Relaxed surfaces of WB2 (P63/mmc)

Miller indices refer to the conventional cell with roughly a = 3.0 Å, c = 13.9 Å. A slab's termination, or an adsorbate's site, needn't be the most stable one. Unless it was free, the lattice is the bulk crystal's, which may come from another functional.

A (0001) slab with B2 beyond the crystal's formula (B10W4), relaxed in r2SCAN:
14
Lattice="3.0088 0 0 -1.5044 2.6057 0 0 0 28.7124" pbc="T T F"
B 0 0 7.352
B 1.504 0.869 7.37
W 0 1.737 8.97
B 1.504 0.869 10.552
B 0 1.737 11.163
W 1.504 0.869 12.767
B 0 0 14.356
B 0 1.737 14.356
W 1.504 0.869 15.946
B 0 1.737 17.549
B 1.504 0.869 18.16
W 0 1.737 19.742
B 1.504 0.869 21.342
B 0 0 21.36
